Relaxed surfaces of Ba4O3 (R-3m)

Miller indices refer to the conventional cell with roughly a = 4.0 Å, c = 41.0 Å. A slab's termination, or an adsorbate's site, needn't be the most stable one. Unless it was free, the lattice is the bulk crystal's, which may come from another functional.

A (0001) slab (4 Ba and 3 O atoms), relaxed in r2SCAN+rVV10:
7
Lattice="3.9226 0 0 -1.9613 3.397 0 0 0 25.0524" pbc="T T F"
Ba 0 0 7.903
O 1.961 1.132 9.189
Ba 0 2.265 10.999
O 0 0 12.526
Ba 1.961 1.132 14.053
O 0 2.265 15.863
Ba 0 0 17.149

A (0 1 -1 11) slab (20 Ba and 15 O atoms), relaxed in r2SCAN+rVV10 with the first 11 atoms held:
35
Lattice="3.9226 0 0 1.9613 18.3939 0 0 0 27.0647" pbc="T T F"
O 1.961 15.448 11.603
Ba 3.923 17.188 11.666
Ba 1.961 3.479 12.899
O 3.923 5.219 12.962
Ba 1.961 7.285 13.325
O 3.923 9.183 13.532
Ba 1.961 11.081 13.74
O 3.923 13.148 14.103
Ba 1.961 14.888 14.165
Ba 3.923 1.179 15.399
O 1.961 2.919 15.461
Ba 1.961 8.276 7.774
O 3.923 9.835 8.21
Ba 1.961 11.889 8.362
Ba 1.961 15.575 8.71
Ba 3.923 0.961 8.793
O 3.923 13.815 8.783
O 3.923 17.774 9.213
Ba 3.923 5.765 10.333
O 1.961 7.492 10.33
Ba 3.923 9.544 10.847
O 1.961 11.475 10.953
Ba 3.923 13.347 11.328
Ba 3.923 5.02 15.737
O 1.961 6.891 16.111
Ba 3.923 8.823 16.218
O 1.961 10.874 16.735
Ba 3.923 12.601 16.731
O 3.923 0.592 17.852
O 3.923 4.552 18.282
Ba 3.923 17.406 18.272
Ba 1.961 2.792 18.355
Ba 1.961 6.477 18.703
O 3.923 8.531 18.855
Ba 1.961 10.091 19.291

A (01-15) slab (16 Ba and 12 O atoms), relaxed in r2SCAN+rVV10 with the first 10 atoms held:
28
Lattice="3.9226 0 0 1.9613 14.6712 0 0 0 27.8989" pbc="T T F"
Ba 3.923 13.905 11.931
O 1.961 12.049 12.383
Ba 3.923 10.194 12.834
O 1.961 8.128 13.197
Ba 3.923 6.471 13.731
Ba 3.923 1.646 14.168
O 3.923 14.66 14.702
Ba 1.961 12.594 15.065
O 3.923 10.738 15.516
Ba 1.961 8.883 15.968
Ba 3.923 3.819 7.526
O 1.961 2.557 8.484
Ba 3.923 0.365 8.791
O 3.923 13.355 9.429
Ba 1.961 11.432 9.703
O 3.923 9.54 10.303
Ba 1.961 7.832 10.399
Ba 1.961 2.985 11.009
O 3.923 1.252 11.383
O 3.923 6.865 16.516
Ba 1.961 5.131 16.89
Ba 1.961 0.284 17.5
O 1.961 13.248 17.596
Ba 3.923 11.355 18.196
O 1.961 9.433 18.47
Ba 3.923 7.751 19.108
O 1.961 5.559 19.414
Ba 3.923 4.297 20.373

A (01-18) slab (16 Ba and 12 O atoms), relaxed in r2SCAN+rVV10 with the first 14 atoms held:
28
Lattice="3.9226 0 0 0 16.2865 0 0 0 24.7691" pbc="T T F"
Ba 1.961 1.955 10.723
O 0 0.226 10.928
Ba 1.961 14.415 10.887
O 0 8.503 11.018
O 0 12.508 10.973
Ba 1.961 10.6 11.059
Ba 1.961 6.774 11.223
Ba 0 0.066 13.546
Ba 0 12.526 13.71
O 1.961 6.613 13.841
O 1.961 10.618 13.796
O 1.961 14.623 13.751
Ba 0 8.711 13.882
Ba 0 4.884 14.046
Ba 0 3.649 7.58
Ba 0 16.196 7.98
O 1.961 2.125 8.206
Ba 0 12.463 8.241
Ba 0 8.766 8.281
O 1.961 14.444 8.333
O 1.961 10.44 8.443
O 0 12.685 16.326
O 0 8.682 16.437
Ba 1.961 10.662 16.528
Ba 1.961 14.359 16.488
O 0 4.714 16.563
Ba 1.961 6.929 16.789
Ba 1.961 3.19 17.19
